Relaxed surfaces of Ta2Te3 (C2/m)

Miller indices refer to the conventional cell with roughly a = 14.5 Å, b = 3.5 Å, c = 12.2 Å, beta = 123.3°. A slab's termination, or an adsorbate's site, needn't be the most stable one. Unless it was free, the lattice is the bulk crystal's, which may come from another functional.

A (20-1) slab (8 Ta and 12 Te atoms), relaxed in r2SCAN+D4:
20
Lattice="3.5245 0 0 1.7623 10.2896 0 0 0 27.179" pbc="T T F"
Te 3.525 7.586 7.468
Te 3.525 0.579 8.216
Te 1.762 3.985 8.268
Ta 1.762 6.658 9.426
Ta 3.525 9.164 9.759
Ta 1.762 1.878 10.098
Ta 3.525 4.402 10.385
Te 3.525 7.033 11.546
Te 3.525 0.182 11.637
Te 1.762 3.499 12.342
Te 1.762 7.926 14.837
Te 1.762 0.953 15.542
Te 3.525 4.391 15.633
Ta 3.525 7.023 16.794
Ta 1.762 9.547 17.081
Ta 3.525 2.261 17.42
Ta 1.762 4.767 17.753
Te 1.762 7.44 18.911
Te 1.762 0.556 18.962
Te 3.525 3.839 19.711

A (11-2) slab (20 Ta and 30 Te atoms), relaxed in r2SCAN+D4:
50
Lattice="7.6164 0 0 0.712 11.5463 0 0 0 29.2428" pbc="T T F"
Te 1.106 8.586 6.3
Te 0.51 1.007 7.039
Te 1.817 4.887 7.058
Ta 0.781 10.214 8.356
Ta 0.92 6.954 8.512
Ta 7.511 4.243 8.853
Te 5.054 3.004 9.223
Te 6.041 6.734 9.437
Ta 7.225 1.368 9.583
Te 6.047 10.703 9.552
Te 1.546 3.098 10.634
Te 2.078 10.835 10.636
Te 2.464 7.098 10.667
Ta 7.708 8.635 10.933
Ta 7.788 5.517 11.367
Ta 6.545 2.839 11.824
Ta 7.267 11.282 12.193
Te 4.292 1.36 12.455
Te 5.287 5.312 12.571
Te 5.401 9.131 12.628
Te 0.587 1.543 13.626
Te 1.15 9.264 13.58
Te 1.606 5.545 13.756
Ta 6.925 7.087 13.974
Ta 6.961 4.045 14.417
Ta 5.722 1.247 14.826
Ta 6.47 9.751 15.269
Te 4.173 11.294 15.486
Te 4.479 3.749 15.617
Te 4.629 7.575 15.663
Te 7.994 7.708 16.615
Te 8.108 11.526 16.672
Te 0.774 3.932 16.788
Ta 6.128 5.556 17.049
Ta 6.138 2.453 17.419
Ta 5.607 11.322 17.876
Ta 5.686 8.204 18.309
Te 3.521 2.194 18.609
Te 3.701 6.003 18.607
Te 3.315 9.741 18.576
Ta 5.458 3.924 19.66
Te 7.348 6.136 19.691
Te 7.354 10.105 19.806
Te 7.629 2.288 20.02
Ta 5.172 1.049 20.39
Ta 4.859 9.885 20.731
Ta 4.998 6.625 20.886
Te 3.249 0.405 22.184
Te 4.557 4.286 22.204
Te 4.673 8.253 22.943

A (001) slab (8 Ta and 12 Te atoms), relaxed in r2SCAN+D4:
20
Lattice="3.5245 0 0 -1.7623 7.4098 0 0 0 34.8891" pbc="T T F"
Te 0 1.817 6.969
Ta 1.762 1.069 8.919
Te 0 5.966 9.836
Ta 0 0.411 11.162
Te 1.762 2.622 11.162
Ta 1.762 0.918 13.493
Te 1.762 6.173 13.607
Te 0 2.744 14.67
Ta 0 0.302 15.953
Te 0 5.738 17.088
Te 1.762 1.672 17.801
Ta 1.762 7.108 18.936
Te 1.762 4.666 20.22
Te 0 1.237 21.282
Ta 0 6.491 21.396
Te 0 4.788 23.727
Ta 1.762 6.999 23.728
Te 1.762 1.444 25.053
Ta 0 6.341 25.97
Te 1.762 5.593 27.92

A (11-3) slab (20 Ta and 30 Te atoms), relaxed in r2SCAN+D4:
50
Lattice="7.6164 0 0 1.5275 13.4603 0 0 0 27.9351" pbc="T T F"
Te 2.29 7.369 7.008
Te 2.251 11.094 7.078
Te 6.263 0.921 8.249
Te 6.04 4.774 8.531
Ta 8.151 6.462 8.752
Ta 0.467 2.872 8.858
Ta 1.752 9.214 8.991
Te 2.186 0.81 9.288
Ta 1.676 12.26 9.417
Te 6.874 8.699 9.864
Te 2.256 4.748 9.953
Ta 7.364 1.205 10.975
Te 6.971 12.403 10.974
Te 3.286 8.653 11.08
Ta 7.352 4.171 11.215
Ta 0.979 6.943 11.426
Te 5.058 2.675 11.573
Ta 8.54 10.119 11.722
Te 2.792 12.325 11.968
Te 6.126 6.431 12.564
Te 1.42 2.574 12.741
Te 6.22 10.182 13.491
Ta 8.068 12.337 13.636
Te 2.42 6.379 13.722
Ta 6.527 2.077 13.883
Ta 7.787 4.739 14.052
Te 4.277 0.437 14.213
Ta 7.773 7.939 14.299
Te 2.005 10.095 14.444
Te 5.278 4.243 15.194
Te 0.572 0.385 15.371
Te 5.433 7.952 15.967
Ta 7.302 10.158 16.213
Te 1.639 4.142 16.362
Ta 7.246 13.334 16.509
Ta 6.962 2.646 16.72
Te 4.939 11.624 16.855
Ta 6.95 5.611 16.96
Te 1.254 7.874 16.961
Te 4.442 2.069 17.983
Te 1.351 11.577 18.071
Ta 6.549 8.017 18.518
Te 4.511 6.006 18.647
Ta 6.473 11.063 18.945
Ta 6.23 3.945 19.077
Ta 6.163 0.354 19.183
Te 0.658 2.043 19.404
Te 8.051 5.896 19.686
Te 5.974 9.183 20.857
Te 5.935 12.908 20.927

A (51-1) slab (24 Ta and 36 Te atoms), relaxed in r2SCAN+D4:
60
Lattice="11.5683 0 0 4.3634 10.6538 0 0 0 26.9781" pbc="T T F"
Te 12.986 8.452 6.013
Te 9.418 7.24 6.737
Te 5.461 8.021 6.853
Te 6.435 1.314 7.335
Ta 11.008 9.32 7.622
Ta 7.812 9.033 7.823
Te 2.712 0.989 7.873
Te 10.489 0.986 7.865
Ta 13.777 9.239 8.464
Ta 5.108 9.762 8.896
Ta 5.049 0.276 9.6
Ta 8.133 0.83 9.617
Te 8.031 3.624 9.634
Te 4.339 3.07 10.114
Te 12.079 3.121 10.164
Te 11.418 8.893 10.224
Te 7.399 8.84 10.446
Ta 10.894 0.676 10.709
Te 3.611 8.328 10.671
Ta 2.401 1.071 10.792
Ta 6.615 2.487 11.743
Ta 9.67 3.01 11.838
Te 9.667 5.799 11.868
Te 8.517 0.536 12.363
Te 13.66 5.232 12.413
Te 5.927 5.273 12.35
Te 4.676 0.491 12.471
Ta 12.502 2.734 12.877
Te 5.274 10.641 12.909
Ta 3.962 3.233 12.958
Ta 8.25 4.778 14.02
Ta 11.279 5.276 14.101
Te 11.302 8.024 14.069
Te 7.536 7.519 14.507
Te 6.285 2.738 14.628
Te 10.12 2.779 14.565
Te 3.695 7.475 14.615
Te 2.545 2.212 15.11
Ta 2.542 5.001 15.14
Ta 5.598 5.524 15.235
Ta 9.811 6.94 16.187
Ta 12.887 7.335 16.269
Te 12.965 10.337 16.307
Te 9.177 9.824 16.532
Te 11.701 4.89 16.815
Te 5.158 9.771 16.754
Te 7.873 4.941 16.864
Te 4.182 4.387 17.344
Ta 4.08 7.181 17.362
Ta 7.164 7.735 17.378
Ta 11.468 8.903 18.083
Ta 14.367 9.425 18.514
Te 9.501 7.022 19.105
Te 13.292 7.025 19.113
Ta 8.764 9.632 19.156
Ta 5.567 9.345 19.356
Te 5.778 6.697 19.644
Te 11.115 10.644 20.125
Te 2.794 0.771 20.241
Te 15.158 10.213 20.965

A (312) slab (24 Ta and 36 Te atoms), relaxed in r2SCAN+D4:
60
Lattice="9.1024 0 0 1.51 14.1563 0 0 0 27.2301" pbc="T T F"
Te 7.822 11.852 6.061
Te 2.616 2.713 7.229
Te 7.105 8.04 7.827
Ta 6.264 13.216 7.767
Te 3.717 12.88 8.231
Ta 7.474 10.79 8.559
Ta 9.535 7.208 8.769
Te 1.065 9.872 8.814
Te 8.553 4.587 9.136
Te 5.587 0.894 9.446
Ta 2.112 4.182 9.381
Ta 2.709 1.283 9.584
Te 2.918 6.703 9.948
Te 5.357 9.872 10.135
Ta 5.676 12.702 10.433
Te 0.212 0.705 10.454
Ta 8.059 8.772 10.57
Te 8.276 11.677 11.082
Ta 9.361 6.258 11.369
Te 6.601 6.549 11.45
Te 3.527 2.995 11.541
Ta 0.694 3.276 11.552
Te 3.422 11.932 12.091
Ta 2.185 0.628 12.459
Te 0.94 8.678 12.533
Te 7.279 2.751 12.586
Ta 6.039 10.913 12.723
Te 6.279 13.748 13.081
Ta 7.476 8.179 13.55
Te 1.524 4.904 13.639
Te 4.716 8.567 13.591
Ta 7.867 5.291 13.68
Te 10.575 13.878 14.149
Ta 9.304 2.557 14.507
Te 8.064 10.72 14.644
Te 5.301 4.793 14.697
Ta 4.056 12.842 14.771
Te 2.819 1.538 15.139
Ta 5.547 10.194 15.678
Te 2.714 10.476 15.689
Te 8.742 6.921 15.78
Ta 5.983 7.213 15.861
Te 7.067 1.793 16.148
Ta 7.284 4.699 16.66
Ta 0.565 0.768 16.797
Te 6.029 12.765 16.776
Te 0.884 3.599 17.095
Te 3.323 6.768 17.282
Ta 3.532 12.187 17.647
Ta 4.129 9.288 17.849
Te 9.757 12.576 17.784
Te 6.79 8.884 18.094
Te 5.176 3.599 18.416
Ta 5.809 6.263 18.461
Ta 7.87 2.681 18.671
Te 2.524 0.591 18.999
Te 8.238 5.43 19.403
Ta 9.08 0.255 19.463
Te 3.625 10.757 20.001
Te 7.522 1.618 21.169
